Relaxed structures from a DFT study of an ordered monolayer of the carboxylic acid C9H18O2 (R-COOH → RCOO* + H*, R = octyl, H* on a surface anion) on bare anatase TiO2(101)

They can include metastable forms, forms that only their symmetry keeps from distorting, and reference structures, such as a clean host or a free molecule. Many lattices were held, and may come from another functional. Learned potentials proposed many of the starting structures, and made any amorphous part.

A slab (18 C, 36 H, 36 O and 16 Ti atoms), relaxed in rev-vdW-DF2 with the first 12 atoms held:
106
Lattice="1.8875 5.1237 0 -7.5501 0 0 0 0 42" pbc="T T F"
O -3.777 1.525 1
O -0.002 1.525 1
O -5.664 3.627 1.66
O -1.889 3.627 1.66
Ti -3.776 3.12 1.878
Ti -0.001 3.12 1.878
Ti -3.777 0.345 2.408
Ti -0.002 0.345 2.408
O -3.777 5.083 2.402
O -0.002 5.083 2.402
O -3.776 2.171 3.378
O -0.001 2.171 3.378
O -5.662 5.033 4.483
O -1.889 5.033 4.48
Ti -3.776 1.648 5.318
Ti 0 1.648 5.321
O -5.663 2.068 5.397
O -1.889 2.067 5.395
O -3.776 3.564 5.986
O 0 3.565 5.983
Ti -5.664 3.929 6.082
Ti -1.888 3.926 6.079
O -3.776 0.633 6.886
O 0.001 0.634 6.89
O -1.887 3.555 8.044
O -5.67 3.557 8.051
Ti -3.777 0.239 8.806
Ti 0 0.242 8.816
O -5.663 0.64 8.933
O -1.889 0.64 8.93
O -3.779 2.115 9.54
O -0.001 2.11 9.566
Ti -5.663 2.491 9.679
Ti -1.893 2.483 9.678
O -5.656 4.332 10.417
O -1.883 4.327 10.408
O -1.925 2.148 11.619
O -5.645 2.165 11.629
Ti -5.664 4.017 12.338
Ti -1.874 4.012 12.319
O -3.767 4.399 12.433
O 0.005 4.401 12.415
O 0 0.726 13.111
O -3.763 0.701 13.171
Ti -5.649 1.099 13.248
Ti -1.873 1.128 13.279
O -5.656 2.94 13.966
O -1.833 2.932 13.953
H -1.501 3.359 14.885
H -5.646 2.966 14.996
O -1.836 0.454 15.126
O -5.71 0.571 15.133
O -1.116 3.921 16.104
C -0.441 4.982 16.159
C -5.737 1.146 16.306
O -5.68 2.391 16.458
H -3.097 4.596 17.335
H -4.836 4.678 17.293
C -5.826 0.18 17.461
C -2.082 0.501 17.509
H -1.163 1.108 17.451
H -2.907 1.229 17.656
H 0.705 3.937 18.502
H -1.052 3.955 18.563
C -0.164 4.606 18.647
C -5.827 0.79 18.858
H -6.714 1.438 18.988
H -4.95 1.453 18.982
H -4.799 4.154 19.778
H -3.036 4.177 19.774
C -3.926 4.819 19.928
C -2.01 0.094 20.046
H -1.122 0.746 20.155
H -2.89 0.751 20.193
H -0.973 3.461 20.971
H 0.791 3.494 20.975
C -0.103 4.132 21.122
C -5.815 0.21 21.367
H -6.712 0.837 21.537
H -4.944 0.878 21.525
H -4.758 3.527 22.214
H -2.993 3.577 22.215
C -3.894 4.197 22.39
C -0.119 4.652 22.558
H -2.904 0.158 22.715
H -1.137 0.194 22.723
H -0.964 2.851 23.41
H 0.801 2.898 23.428
C -0.1 3.522 23.589
C -3.91 4.663 23.846
H -6.699 0.156 24.027
H -4.933 0.207 24.031
H -4.744 2.84 24.651
H -2.981 2.886 24.652
C -3.88 3.503 24.843
C -0.127 4.005 25.039
H -1.024 4.632 25.196
H 0.74 4.667 25.218
H -0.986 2.193 25.902
H 0.792 2.239 25.935
C -0.115 2.856 26.048
C -3.893 3.957 26.302
H -4.803 4.537 26.53
H -3.026 4.601 26.526
H -3.861 3.101 26.994
H -0.144 3.222 27.085

A slab (18 C, 36 H, 36 O and 16 Ti atoms), relaxed in rev-vdW-DF2 with the first 12 atoms held:
106
Lattice="1.8875 5.1237 0 -7.5501 0 0 0 0 42" pbc="T T F"
O -3.777 1.525 1
O -0.002 1.525 1
O -5.664 3.627 1.66
O -1.889 3.627 1.66
Ti -3.776 3.12 1.878
Ti -0.001 3.12 1.878
Ti -3.777 0.345 2.408
Ti -0.002 0.345 2.408
O -3.777 5.083 2.402
O -0.002 5.083 2.402
O -3.776 2.171 3.378
O -0.001 2.171 3.378
O -5.666 5.033 4.482
O -1.888 5.035 4.478
Ti 0.001 1.648 5.332
Ti -3.781 1.658 5.319
O -5.665 2.067 5.399
O -1.89 2.072 5.391
O -3.779 3.568 5.972
O -0.002 3.564 5.992
Ti -5.665 3.94 6.079
Ti -1.888 3.929 6.062
O -3.772 0.633 6.887
O -0.005 0.629 6.891
O -1.919 3.546 8.032
O -5.649 3.553 8.051
Ti -3.789 0.24 8.801
Ti 0.002 0.213 8.848
O -5.663 0.625 8.939
O -1.893 0.614 8.932
O -0.005 2.114 9.496
O -3.781 2.093 9.574
Ti -1.885 2.469 9.629
Ti -5.671 2.493 9.677
O -5.654 4.32 10.445
O -1.869 4.294 10.394
O -5.774 2.117 11.587
O -1.821 2.14 11.606
Ti -1.869 4.008 12.285
Ti -5.636 3.954 12.439
O -3.756 4.292 12.518
O 0.011 4.386 12.523
O -3.778 0.795 12.72
Ti -5.677 1.131 13.208
Ti -1.964 1.099 13.191
O 0.004 0.646 13.308
O -5.669 2.852 13.941
O -1.732 2.901 13.984
H -1.094 2.992 14.748
O -4.968 0.544 15.014
O -2.694 0.637 15.089
H -5.595 3.249 15.396
C -3.847 0.5 15.63
O -0.206 2.844 16.31
O -5.552 3.384 16.42
C 0.819 3.104 16.955
C -3.924 0.261 17.118
H -1.732 4.335 17.287
H -4.984 0.349 17.409
H -3.264 2.255 17.63
H -1.98 1.048 17.677
C -3.042 1.214 17.93
C 0.832 3.09 18.467
H -6.498 2.044 18.763
H -0.196 3.289 18.807
H -4.694 3.775 18.846
H 1.652 5.066 18.791
C -5.723 4.033 19.148
C -3.279 1.055 19.433
H -3.106 0.002 19.731
H -4.344 1.259 19.661
H -2.547 3.021 19.956
H -1.334 1.74 20.071
C -2.395 1.971 20.278
C -5.86 3.978 20.67
H -5.685 2.938 21.013
H 0.645 4.213 20.952
H -6.977 0.835 21.085
H -3.868 4.681 21.164
C -4.919 4.918 21.424
C -2.645 1.863 21.782
H -3.705 2.097 22
H -2.493 0.815 22.106
H -1.899 3.832 22.279
H -0.681 2.555 22.373
C -1.741 2.784 22.602
C -5.105 4.841 22.94
H 1.388 5.058 23.186
H -4.927 3.8 23.274
H -6.275 1.705 23.41
H -5.029 0.455 23.481
C -6.087 0.661 23.731
C -1.964 2.682 24.111
H -3.024 2.898 24.337
H -1.792 1.638 24.434
H -1.246 4.675 24.628
H 0 3.412 24.716
C -1.064 3.624 24.909
C -6.281 0.555 25.245
H 0.206 0.741 25.489
H -4.187 4.64 25.565
H -4.329 1.324 25.846
H -5.599 2.565 25.756
C -5.397 1.518 26.037
H -1.234 3.533 25.994
H -5.566 1.426 27.12

A slab (18 C, 36 H, 36 O and 16 Ti atoms), relaxed in rev-vdW-DF2 with the first 12 atoms held:
106
Lattice="1.8875 5.1237 0 -7.5501 0 0 0 0 42" pbc="T T F"
O -3.777 1.525 1
O -0.002 1.525 1
O -5.664 3.627 1.66
O -1.889 3.627 1.66
Ti -3.776 3.12 1.878
Ti -0.001 3.12 1.878
Ti -3.777 0.345 2.408
Ti -0.002 0.345 2.408
O -3.777 5.083 2.402
O -0.002 5.083 2.402
O -3.776 2.171 3.378
O -0.001 2.171 3.378
O -5.665 5.035 4.477
O -1.891 5.033 4.48
Ti -3.779 1.649 5.32
Ti -0.003 1.653 5.326
O -5.665 2.069 5.394
O -1.892 2.069 5.395
O -3.779 3.566 5.981
O -0.004 3.565 5.979
Ti -5.665 3.935 6.067
Ti -1.892 3.928 6.08
O -3.778 0.632 6.888
O -0.006 0.631 6.888
O -5.675 3.551 8.034
O -1.896 3.552 8.045
Ti -3.784 0.235 8.81
Ti -0.008 0.238 8.828
O -5.67 0.629 8.926
O -1.897 0.636 8.93
O -3.785 2.113 9.539
O -0.011 2.105 9.549
Ti -5.671 2.498 9.641
Ti -1.899 2.482 9.68
O -5.674 4.312 10.408
O -1.876 4.322 10.415
O -5.674 2.124 11.59
O -1.925 2.142 11.627
Ti -1.904 4.026 12.332
Ti -5.654 4.008 12.37
O -3.775 4.395 12.423
O -0.001 4.41 12.453
O -3.782 0.71 13.184
O 0.006 0.725 13.155
Ti -5.662 1.198 13.216
Ti -1.884 1.122 13.27
O -5.623 2.926 13.934
O -1.866 2.935 13.961
H -1.449 3.323 14.864
H -4.975 3.415 15.129
O -5.645 0.459 15.195
O -1.828 0.505 15.178
O -4.587 3.673 16.082
O -0.933 3.814 16.084
C -3.961 4.816 16.16
C -0.239 4.864 16.166
H -4.519 0.733 17.438
H -0.73 0.796 17.399
C -5.394 0.072 17.548
C -1.613 0.15 17.537
H -6.194 0.708 17.977
H -2.387 0.804 17.986
H -6.235 3.44 17.964
H -2.455 3.374 17.975
C 0.55 4.074 18.446
H -4.132 3.374 18.523
H -0.36 3.455 18.501
C -3.227 3.999 18.457
H -1.88 5.029 19.815
H -5.653 5.085 19.825
C -2.776 4.382 19.865
C 1 4.438 19.861
H -5.461 2.598 20.183
H -1.679 2.553 20.201
H -3.557 4.987 20.365
H 0.219 5.038 20.366
H -3.361 2.485 20.72
H 0.407 2.535 20.7
C -2.469 3.141 20.705
C -6.249 3.187 20.692
C -2.041 3.434 22.142
C -5.818 3.464 22.132
H -4.931 4.126 22.131
H -1.155 4.098 22.136
H -4.71 1.624 22.382
H -0.928 1.6 22.406
H -2.837 4.003 22.659
H 0.938 4.03 22.654
H -6.39 1.524 22.904
H -2.608 1.498 22.924
C -5.503 2.186 22.912
C -1.724 2.163 22.931
C -5.065 2.431 24.357
C -1.291 2.418 24.375
H -4.192 3.107 24.357
H -0.419 3.096 24.374
H -3.944 0.572 24.565
H -0.168 0.562 24.592
H -5.862 2.971 24.899
H -2.091 2.959 24.912
C -4.72 1.141 25.101
C -0.944 1.132 25.126
H -5.6 0.486 25.194
H -1.824 0.476 25.222
H -4.346 1.344 26.117
H -0.57 1.34 26.141

A slab (18 C, 36 H, 52 O and 24 Ti atoms), relaxed in rev-vdW-DF2 with the first 18 atoms held:
130
Lattice="-9.4376 5.1237 0 -1.8875 -5.1237 0 0 0 42" pbc="T T F"
O -1.889 -3.598 1
O -7.552 1.525 1
O -3.777 1.525 1
O -7.552 -1.496 1.66
O -3.777 -1.496 1.66
O -9.44 3.627 1.66
Ti -5.664 -2.004 1.878
Ti -1.889 -2.004 1.878
Ti -7.551 3.12 1.878
Ti -1.89 -4.779 2.408
O -9.439 -0.04 2.402
O -5.664 -0.04 2.402
O -1.889 -0.04 2.402
Ti -7.552 0.345 2.408
Ti -3.777 0.345 2.408
O -5.664 -2.953 3.378
O -1.889 -2.953 3.378
O -7.552 2.171 3.378
O -7.556 -0.09 4.483
O -3.776 -0.088 4.473
O -9.437 5.033 4.487
Ti -1.887 -3.479 5.327
Ti -7.557 1.658 5.319
Ti -3.778 1.651 5.322
O -3.775 -3.058 5.393
O -9.439 2.072 5.397
O -5.669 2.07 5.397
O -5.669 -1.557 5.974
O -1.887 -1.557 5.986
O -7.552 3.563 5.992
Ti -7.552 -1.191 6.071
Ti -3.776 -1.194 6.063
Ti -9.442 3.935 6.092
O -1.877 -4.493 6.897
O -7.562 0.634 6.89
O -3.786 0.632 6.882
O -3.789 -1.58 8.013
O -7.549 -1.562 8.057
O -9.431 3.551 8.063
Ti -1.887 -4.902 8.838
Ti -3.781 0.227 8.817
Ti -7.559 0.257 8.807
O -1.895 0.618 8.91
O -5.671 0.654 8.926
O -9.438 0.621 8.97
O -1.883 -3.014 9.521
O -7.559 2.123 9.546
O -5.672 -3.029 9.574
Ti -3.778 -2.646 9.625
Ti -9.447 2.493 9.705
Ti -5.664 2.494 9.661
O -7.523 -0.776 10.43
O -3.805 -0.836 10.372
O -9.468 4.323 10.447
O -3.695 -3.014 11.552
O -5.753 2.184 11.628
O -9.437 2.139 11.658
Ti -3.747 -1.198 12.325
Ti -7.581 -1.074 12.318
O -9.457 -0.687 12.425
Ti -9.492 4.021 12.405
O -5.671 -0.769 12.491
O -1.893 -0.798 12.482
O -3.772 0.779 12.722
Ti -3.821 -3.92 13.242
Ti -5.572 1.07 13.162
O -1.935 -4.432 13.275
O -7.529 0.663 13.251
Ti -9.43 1.098 13.267
O -3.814 -2.228 13.902
O -9.419 2.924 13.993
O -5.745 2.895 13.968
H -7.514 -1.922 14.884
O -4.929 0.561 15.022
H -9.626 2.921 15.035
O -2.661 0.467 15.056
O -9.445 0.548 15.207
C -3.81 0.132 15.497
H -5.532 -2.003 15.995
C -9.672 1.18 16.316
O -9.843 2.433 16.379
H -3.115 -1.591 16.504
C -3.88 -0.812 16.672
C -5.266 -1.415 16.893
H -6.01 -0.601 16.975
H -0.453 -0.336 17.147
H -9.276 -0.625 17.382
H -5.237 1.735 17.537
H -3.55 -0.246 17.564
C -9.761 0.347 17.568
H -4.65 -3.155 18.027
C -11.224 0.109 17.989
C -5.345 -2.299 18.136
H -2.261 -4.044 18.221
H -9.221 0.869 18.377
C -4.874 2.314 18.409
H -7.445 -1.942 18.499
H -1.853 -1.75 18.716
H -4.989 -1.731 19.017
H -8.825 3.388 18.974
H -6.751 0.362 19.089
C -9.409 4.301 19.199
C -1.391 -1.237 19.579
H -4.291 0.599 19.597
C -4.981 1.463 19.674
H -2.006 -0.336 19.775
C -6.394 0.954 19.956
H -7.085 1.816 20.041
H -8.915 4.78 20.068
H -3.269 -3.188 20.311
H -4.625 2.053 20.541
H -10.225 2.089 20.614
H -8.291 -0.992 20.657
C -1.434 -2.154 20.803
H -5.8 -0.758 21.134
C -2.839 -2.632 21.166
C -6.489 0.103 21.224
H -3.498 -1.755 21.321
C -7.906 -0.398 21.503
H -0.987 -1.631 21.671
H -8.6 0.446 21.657
H -2.829 0.535 21.923
H -6.125 0.695 22.084
H -2.212 -4.384 22.266
C -2.88 -3.515 22.414
H -7.946 -1.032 22.403
C -2.402 1.122 22.753
H -4.967 -3.151 22.937
H -2.464 -2.952 23.27
H -2.41 0.487 23.652

A slab (18 C, 36 H, 52 O and 24 Ti atoms), relaxed in rev-vdW-DF2 with the first 18 atoms held:
130
Lattice="-5.6626 -5.1237 0 5.6626 -5.1237 0 0 0 42" pbc="T T F"
O -0.002 -8.722 1
O -1.889 -3.598 1
O 1.886 -3.598 1
O -1.889 -6.62 1.66
O 1.886 -6.62 1.66
O -0.002 -1.496 1.66
Ti -0.001 -7.128 1.878
Ti -1.889 -2.004 1.878
Ti 1.886 -2.004 1.878
Ti -0.002 -9.903 2.408
O -3.777 -5.164 2.402
O -0.002 -5.164 2.402
O 3.773 -5.164 2.402
Ti -1.89 -4.779 2.408
Ti 1.885 -4.779 2.408
O -0.001 -8.077 3.378
O -1.889 -2.953 3.378
O 1.886 -2.953 3.378
O -1.891 -5.21 4.476
O 1.886 -5.212 4.478
O -0.004 -0.09 4.483
Ti 0.002 -8.597 5.33
Ti -1.891 -3.461 5.319
Ti 1.88 -3.473 5.329
O -1.891 -8.177 5.394
O 1.887 -8.176 5.394
O -0.005 -3.049 5.397
O -3.78 -6.68 5.983
O -0.002 -6.679 5.975
O 3.772 -6.679 5.984
Ti -1.891 -6.319 6.053
Ti 1.883 -6.305 6.072
Ti -0.003 -1.181 6.079
O 0.005 -9.611 6.893
O -1.89 -4.491 6.885
O 1.878 -4.493 6.886
O -1.886 -6.699 8.024
O 1.881 -6.697 8.043
O -0.01 -1.564 8.054
Ti 0.01 -10.021 8.847
Ti -1.891 -4.872 8.794
Ti 1.872 -4.902 8.843
O -3.77 -4.488 8.934
O -0.013 -4.491 8.937
O 3.774 -4.512 8.922
O -0.007 -8.141 9.543
O 1.883 -3.012 9.497
Ti -1.896 -7.786 9.602
O -1.888 -3.017 9.569
Ti 1.884 -7.738 9.669
Ti -0.002 -2.623 9.674
O -1.889 -5.971 10.384
O 1.876 -5.919 10.427
O 0.02 -0.792 10.446
O -1.957 -8.163 11.602
O 1.835 -8.099 11.592
O 0.089 -2.98 11.592
Ti -1.881 -6.236 12.26
Ti 1.844 -6.298 12.432
Ti 0.064 -1.134 12.42
O -0.01 -5.894 12.484
O 3.766 -5.851 12.471
O -3.74 -5.978 12.58
O -1.897 -4.34 12.719
O 0.042 -9.559 13.212
Ti 3.719 -4.065 13.168
Ti -0.073 -3.953 13.207
Ti -3.745 -3.931 13.244
O 1.843 -4.403 13.257
O -1.677 -7.357 13.991
O 1.818 -7.357 13.958
O -0.075 -2.241 13.959
H -0.788 -7.224 14.385
O -3.021 -4.542 15.034
O -0.754 -4.674 15.072
H -0.797 -1.811 15.134
O 3.715 -4.759 15.182
C -1.917 -4.921 15.552
C 3.551 -5.703 15.99
O -1.409 -1.677 15.985
H 2.004 -1.865 16.263
H 1.43 -7.429 16.732
H 1.725 -4.943 16.747
H -1.237 -6.491 16.822
C -2.018 -5.71 16.838
H -4.153 -5.483 17.042
C -3.407 -6.297 17.087
C 2.531 -5.61 17.097
C 1.99 -6.964 17.564
H -1.736 -5.014 17.653
H 2.835 -7.64 17.779
H 3.03 -5.087 17.939
H 0.411 -3.085 17.906
H -0.155 -8.555 18.373
C -3.523 -7.012 18.432
H 2.851 -2.737 18.472
H 0.31 -6.105 18.646
H 0.02 -1.533 18.644
C 0.721 -2.388 18.71
C 1.109 -6.854 18.807
C 0.483 -8.191 19.204
H -3.218 -6.321 19.243
H 1.283 -8.948 19.326
H -1.208 -4.201 19.57
H 1.718 -6.471 19.65
H 4.033 -4.677 20.052
H 1.24 -3.94 20.132
C 0.564 -3.064 20.072
H -1.543 -2.631 20.31
H -1.133 -7.348 20.37
C -0.869 -3.508 20.366
C -0.344 -8.115 20.488
C 4.675 -4.32 20.882
H 0.897 -2.367 20.867
H 5.463 -5.089 21.007
H -2.852 -5.303 21.246
H 0.302 -7.763 21.317
H 2.52 -5.917 21.743
C -1.035 -4.192 21.723
H -0.379 -5.081 21.764
C -2.479 -4.602 22.012
H -3.148 -3.725 22.01
H 3.062 -3.458 22.03
C 3.841 -4.232 22.161
C 3.188 -5.559 22.545
H -0.675 -3.512 22.518
H 3.948 -6.34 22.716
H -1.177 -9.005 22.988
H -2.575 -5.098 22.991
H 2.587 -5.468 23.463

A slab (18 C, 36 H, 52 O and 24 Ti atoms), relaxed in rev-vdW-DF2 with the first 18 atoms held:
130
Lattice="-5.6626 -5.1237 0 5.6626 -5.1237 0 0 0 42" pbc="T T F"
O -0.002 -8.722 1
O -1.889 -3.598 1
O 1.886 -3.598 1
O -1.889 -6.62 1.66
O 1.886 -6.62 1.66
O -0.002 -1.496 1.66
Ti -0.001 -7.128 1.878
Ti -1.889 -2.004 1.878
Ti 1.886 -2.004 1.878
Ti -0.002 -9.903 2.408
O -3.777 -5.164 2.402
O -0.002 -5.164 2.402
O 3.773 -5.164 2.402
Ti -1.89 -4.779 2.408
Ti 1.885 -4.779 2.408
O -0.001 -8.077 3.378
O -1.889 -2.953 3.378
O 1.886 -2.953 3.378
O -1.891 -5.207 4.472
O 1.887 -5.214 4.484
O -0.005 -0.09 4.483
Ti -0.002 -8.602 5.323
Ti 1.884 -3.485 5.328
Ti -1.892 -3.447 5.325
O -1.89 -8.178 5.396
O 1.883 -8.177 5.399
O -0.002 -3.053 5.396
O -3.777 -6.678 5.977
O -0.005 -6.679 5.978
O 3.772 -6.681 5.984
Ti -1.892 -6.304 6.031
Ti 1.877 -6.312 6.093
Ti 0.005 -1.194 6.082
O 0.005 -9.619 6.891
O -1.888 -4.484 6.885
O 1.877 -4.493 6.895
O -1.899 -6.683 8.01
O 1.885 -6.703 8.049
O -0.009 -1.582 8.051
Ti 0.001 -10.039 8.818
Ti 1.881 -4.928 8.845
Ti -1.896 -4.849 8.812
O -3.78 -4.509 8.948
O -0.003 -4.497 8.944
O 3.771 -4.504 8.915
O -0.008 -8.14 9.51
Ti -1.891 -7.75 9.538
O 1.886 -3.015 9.527
O -1.894 -3.025 9.57
Ti 1.865 -7.766 9.714
Ti 0.013 -2.653 9.7
O -1.862 -5.946 10.401
O 1.887 -5.948 10.436
O -0.011 -0.815 10.43
O -1.901 -8.139 11.521
O 1.817 -8.161 11.619
O 0.037 -3.012 11.639
Ti -1.897 -6.183 12.315
Ti 1.887 -6.351 12.436
O -3.771 -5.919 12.416
O 3.78 -5.892 12.428
Ti 0.032 -1.167 12.356
O 0.017 -5.877 12.483
Ti 3.781 -3.996 12.995
O -1.898 -4.417 13.086
O -0.029 -9.604 13.268
O 1.938 -4.452 13.271
Ti 0.041 -4.035 13.33
Ti -3.779 -3.984 13.357
O -1.835 -7.425 13.942
O 1.914 -7.389 13.971
O 0.03 -2.237 13.995
H -1.323 -7.116 14.79
H 0.263 -1.742 14.96
O -3.73 -4.838 15.126
O -0.084 -4.747 15.113
H 2.364 -5.378 15.787
C 0.299 -5.747 15.868
O -0.384 -6.788 15.985
O 0.481 -1.112 16.128
C -4.391 -5.246 16.155
C 1.611 -5.543 16.58
H -2.443 -3.371 16.903
H 1.145 -3.468 17.031
H 1.884 -6.469 17.104
H 3.6 -3.601 17.144
H 0.754 -8.728 17.334
C -4.232 -4.477 17.438
C 1.604 -4.338 17.532
C -2.814 -3.984 17.744
H -2.125 -4.847 17.824
C 3.011 -3.971 18.006
H -4.631 -5.095 18.259
H 3.535 -4.876 18.37
H 0.965 -4.572 18.404
H -1.053 -1.991 18.551
H -0.739 -7.153 18.667
H -3.236 -7.153 18.766
H 2.117 -7.484 18.971
C -2.8 -3.176 19.043
C 3.003 -2.912 19.109
C -1.441 -2.579 19.406
C -1.261 -7.593 19.539
H -0.709 -3.394 19.569
H -0.67 -8.483 19.833
H -3.151 -3.817 19.875
H 2.455 -3.307 19.989
H 0.652 -5.704 20.246
H 0.274 -0.547 20.234
H -1.862 -5.702 20.405
H 3.437 -5.994 20.478
C -1.267 -6.59 20.693
C -1.51 -1.697 20.655
C 0.133 -6.147 21.118
C -0.162 -1.116 21.079
H 0.548 -1.941 21.284
H 0.727 -7.035 21.401
H -1.934 -2.284 21.495
H -1.789 -7.034 21.563
H -4.093 -4.187 21.924
H -0.45 -4.24 22.007
H 4.719 -4.494 22.085
C 5.412 -5.329 22.304
C 0.125 -5.144 22.27
H 1.146 -4.827 22.54
C -4.555 -4.775 22.734
H -3.857 -5.59 22.988
H -0.706 -0.767 23.14
H -0.34 -5.58 23.17
H 1.021 -9.242 23.615

A slab (9 C, 18 H, 34 O and 16 Ti atoms), relaxed in rev-vdW-DF2 with the first 12 atoms held:
77
Lattice="1.8875 5.1237 0 -7.5501 0 0 0 0 42" pbc="T T F"
O -3.777 1.525 1
O -0.002 1.525 1
O -5.664 3.627 1.66
O -1.889 3.627 1.66
Ti -3.776 3.12 1.878
Ti -0.001 3.12 1.878
Ti -3.777 0.345 2.408
Ti -0.002 0.345 2.408
O -3.777 5.083 2.402
O -0.002 5.083 2.402
O -3.776 2.171 3.378
O -0.001 2.171 3.378
O -5.668 5.032 4.482
O -1.886 5.036 4.475
Ti -3.779 1.65 5.323
Ti -0.003 1.654 5.322
O -5.668 2.068 5.397
O -1.89 2.069 5.392
O -3.781 3.569 5.967
O -0.001 3.563 5.992
Ti -5.664 3.933 6.073
Ti -1.892 3.932 6.068
O -3.784 0.634 6.886
O -0.004 0.628 6.887
O -1.92 3.544 8.015
O -5.64 3.558 8.064
Ti -3.789 0.225 8.822
Ti -0.002 0.242 8.813
O -5.669 0.647 8.939
O -1.898 0.612 8.921
O -0.002 2.128 9.479
O -3.789 2.088 9.597
Ti -1.898 2.477 9.63
Ti -5.673 2.494 9.683
O -1.927 4.285 10.377
O -5.648 4.35 10.446
O -1.768 2.109 11.553
O -5.793 2.178 11.651
Ti -1.854 3.948 12.329
Ti -5.704 4.052 12.354
O -3.786 4.372 12.499
O 0 4.356 12.479
O -3.771 0.795 12.736
Ti -5.579 1.068 13.189
Ti -1.91 1.208 13.232
O -0.009 0.664 13.334
O -1.931 2.911 13.89
O -5.66 2.894 14.013
H -5.226 3.156 14.845
O -4.905 0.526 15.058
O -2.63 0.501 15.052
C -3.761 0.15 15.521
H -0.636 2.859 15.853
H -2.86 3.838 16.721
C -1.895 4.371 16.73
C -0.73 3.381 16.819
H -0.022 0.673 16.98
H 0.217 3.927 16.978
H -1.915 5.026 17.624
H -1.977 1.94 17.829
C 0.045 1.213 17.944
C -0.96 2.365 17.937
H -6.473 1.612 17.996
H -5.042 3.605 18.144
H -0.948 2.877 18.92
C -0.191 0.244 19.104
C -4.929 4.152 19.103
H -3.876 4.488 19.139
H 0.643 5.022 19.077
H -4.37 1.414 19.307
H -0.078 0.786 20.063
H -6.244 2.862 20.231
C -4.266 1.974 20.252
H -3.209 2.273 20.343
C -5.189 3.192 20.264
H -4.493 1.28 21.077
H -5.071 3.738 21.218

A slab (9 C, 18 H, 34 O and 16 Ti atoms), relaxed in rev-vdW-DF2 with the first 12 atoms held:
77
Lattice="1.8875 5.1237 0 -7.5501 0 0 0 0 42" pbc="T T F"
O -3.777 1.525 1
O -0.002 1.525 1
O -5.664 3.627 1.66
O -1.889 3.627 1.66
Ti -3.776 3.12 1.878
Ti -0.001 3.12 1.878
Ti -3.777 0.345 2.408
Ti -0.002 0.345 2.408
O -3.777 5.083 2.402
O -0.002 5.083 2.402
O -3.776 2.171 3.378
O -0.001 2.171 3.378
O -5.667 5.032 4.483
O -1.885 5.036 4.476
Ti 0.001 1.645 5.333
Ti -3.784 1.661 5.311
O -5.666 2.067 5.399
O -1.891 2.073 5.389
O -3.781 3.569 5.968
O -0.001 3.564 5.995
Ti -5.667 3.944 6.081
Ti -1.889 3.925 6.059
O -3.78 0.637 6.883
O -0.012 0.627 6.891
O -1.921 3.547 8.022
O -5.635 3.554 8.059
Ti -3.803 0.255 8.782
Ti 0.003 0.211 8.86
O -5.669 0.635 8.939
O -1.902 0.619 8.926
O -0.003 2.124 9.478
O -3.786 2.089 9.604
Ti -1.881 2.463 9.616
Ti -5.676 2.512 9.693
O -1.92 4.297 10.369
O -5.684 4.327 10.453
O -5.806 2.135 11.622
O -1.743 2.143 11.592
Ti -1.95 4.055 12.235
Ti -5.684 3.932 12.496
O -3.81 4.335 12.48
O -0.031 4.356 12.549
O -3.798 0.808 12.707
Ti -1.924 1.095 13.15
O -0.023 0.685 13.347
Ti -5.67 1.167 13.257
O -2.043 2.947 13.948
O -5.624 2.851 13.994
H -2.849 3.076 14.489
O -4.888 0.429 15.036
O -2.621 0.59 15.032
C -3.728 0.157 15.509
H -0.194 3.222 15.797
H -2.728 3.799 16.716
C -1.79 4.377 16.717
C -0.553 3.469 16.81
H -5.339 2.847 16.861
H 0.968 4.974 17.163
H -0.87 2.512 17.265
C 0.589 4.051 17.642
H -1.853 5.035 17.606
C -5.813 3.059 17.839
H -6.229 2.093 18.192
H -3.19 2.202 18.192
H -4.304 4.479 18.471
H 0.197 4.347 18.635
C -4.766 3.544 18.843
C -3.678 2.511 19.138
H -4.15 1.595 19.547
H -0.999 1.677 19.466
H -2.145 3.924 19.716
H -5.271 3.813 19.792
C -2.609 3.002 20.116
C -1.524 1.961 20.393
H -1.958 1.042 20.82
H -0.77 2.337 21.103
H -3.096 3.296 21.064

A slab (9 C, 18 H, 34 O and 16 Ti atoms), relaxed in rev-vdW-DF2 with the first 12 atoms held:
77
Lattice="1.8875 5.1237 0 -7.5501 0 0 0 0 42" pbc="T T F"
O -3.777 1.525 1
O -0.002 1.525 1
O -5.664 3.627 1.66
O -1.889 3.627 1.66
Ti -3.776 3.12 1.878
Ti -0.001 3.12 1.878
Ti -3.777 0.345 2.408
Ti -0.002 0.345 2.408
O -3.777 5.083 2.402
O -0.002 5.083 2.402
O -3.776 2.171 3.378
O -0.001 2.171 3.378
O -5.666 5.031 4.485
O -1.885 5.035 4.476
Ti 0.002 1.644 5.335
Ti -3.784 1.661 5.311
O -5.665 2.066 5.401
O -1.89 2.072 5.39
O -3.78 3.568 5.971
O 0 3.563 5.999
Ti -5.665 3.943 6.086
Ti -1.887 3.925 6.059
O -3.778 0.637 6.882
O -0.009 0.627 6.894
O -1.92 3.548 8.022
O -5.634 3.554 8.065
Ti -3.8 0.258 8.783
Ti 0.006 0.21 8.866
O -5.667 0.636 8.943
O -1.899 0.62 8.928
O -0.001 2.124 9.482
O -3.784 2.09 9.609
Ti -1.88 2.466 9.615
Ti -5.674 2.512 9.702
O -1.911 4.299 10.366
O -5.676 4.325 10.46
O -5.81 2.132 11.632
O -1.742 2.149 11.591
Ti -1.937 4.067 12.235
Ti -5.677 3.927 12.507
O -3.801 4.322 12.493
O -0.019 4.371 12.55
O -3.798 0.813 12.709
Ti -1.922 1.113 13.15
Ti -5.672 1.16 13.267
O -0.016 0.679 13.356
O -1.972 2.974 13.946
O -5.617 2.837 14.006
H -2.763 3.107 14.509
O -2.654 0.708 15.017
O -4.895 0.362 15.074
C -3.711 0.186 15.523
H 0.268 3.682 15.973
H -2.238 3.518 16.614
C -1.61 4.419 16.734
C -0.135 4.065 16.927
H 0.426 4.994 17.134
H -5.416 2.658 17.255
H -2.023 4.948 17.612
H -0.28 2.066 17.754
C 0.156 3.047 18.027
C -5.883 2.906 18.229
H -5.474 3.895 18.518
H -3.415 1.788 18.56
H -5.778 0.862 18.931
H -0.32 3.348 18.98
C -5.463 1.869 19.268
C -3.954 1.877 19.525
H -1.435 0.631 19.714
H -3.661 2.863 19.936
H -1.91 4.915 20.073
H -5.997 2.053 20.22
C -3.478 0.773 20.47
C -1.962 0.777 20.672
H -1.621 1.739 21.09
H -3.987 0.885 21.445
H 0.248 5.102 21.358
